Relaxed crystal structures

Tb3Se4 (I-43d), relaxed in r2SCAN+rVV10:
{"group": "I-43d", "cell": {"a": 8.668}, "sites": [["Tb", "12a", 0.375, 0, 0.25], ["Se", "16c", 0.0707, 0.0707, 0.0707]]}

Tb6HgSe4 (C2/m), relaxed in r2SCAN+rVV10:
{"group": "C2/m", "cell": {"a": 6.984, "b": 12.447, "c": 7.015, "beta": 110.07}, "sites": [["Tb", "4i", 0.2612, 0, 0.2456], ["Tb", "8j", 0.2478, 0.3319, 0.2459], ["Hg", "2c", 0, 0, 0.5], ["Se", "4g", 0, 0.1646, 0], ["Se", "4h", 0, 0.669, 0.5]]}

Tb4SnSe3 (I4/mmm), relaxed in r2SCAN+rVV10:
{"group": "I4/mmm", "cell": {"a": 5.882, "c": 11.769}, "sites": [["Tb", "4c", 0, 0.5, 0], ["Tb", "4e", 0, 0, 0.2525], ["Sn", "2a", 0, 0, 0], ["Se", "2b", 0, 0, 0.5], ["Se", "4d", 0, 0.5, 0.25]]}

Tb5SiSe5 (C2/m), relaxed in r2SCAN+rVV10:
{"group": "C2/m", "cell": {"a": 12.95, "b": 5.755, "c": 8.143, "beta": 108.4}, "sites": [["Tb", "2a", 0, 0, 0], ["Tb", "4i", 0.3379, 0, 0.6702], ["Tb", "4i", 0.3411, 0, 0.1704], ["Si", "2b", 0, 0.5, 0], ["Se", "2d", 0, 0.5, 0.5], ["Se", "4i", 0.1699, 0, 0.3347], ["Se", "4i", 0.1695, 0, 0.8354]]}

Tb5Se6 (C2/m), relaxed in r2SCAN+rVV10:
{"group": "C2/m", "cell": {"a": 12.821, "b": 5.734, "c": 8.081, "beta": 108.22}, "sites": [["Tb", "2a", 0, 0, 0], ["Tb", "4i", 0.3358, 0, 0.6634], ["Tb", "4i", 0.3389, 0, 0.1736], ["Se", "2b", 0, 0.5, 0], ["Se", "2d", 0, 0.5, 0.5], ["Se", "4i", 0.1649, 0, 0.3349], ["Se", "4i", 0.1685, 0, 0.8337]]}

Tb5HgSe4 (I4/m), relaxed in r2SCAN+rVV10:
{"group": "I4/m", "cell": {"a": 9.205, "c": 5.827}, "sites": [["Tb", "2a", 0, 0, 0], ["Tb", "8h", 0.1998, 0.3991, 0], ["Hg", "2b", 0, 0, 0.5], ["Se", "8h", 0.0989, 0.6971, 0]]}

Tb3Se2 (R-3m), relaxed in r2SCAN+rVV10:
{"group": "R-3m", "cell": {"a": 3.928, "c": 29.607}, "sites": [["Tb", "3a", 0, 0, 0], ["Tb", "6c", 0, 0, 0.2138], ["Se", "6c", 0, 0, 0.392]]}

TbSe (Fm-3m), relaxed in r2SCAN+rVV10:
{"group": "Fm-3m", "cell": {"a": 5.749}, "sites": [["Tb", "4a", 0, 0, 0], ["Se", "4b", 0.5, 0.5, 0.5]]}

NaTb3Se4 (Pm-3m), relaxed in r2SCAN+rVV10:
{"group": "Pm-3m", "cell": {"a": 5.759}, "sites": [["Na", "1a", 0, 0, 0], ["Tb", "3c", 0, 0.5, 0.5], ["Se", "1b", 0.5, 0.5, 0.5], ["Se", "3d", 0.5, 0, 0]]}
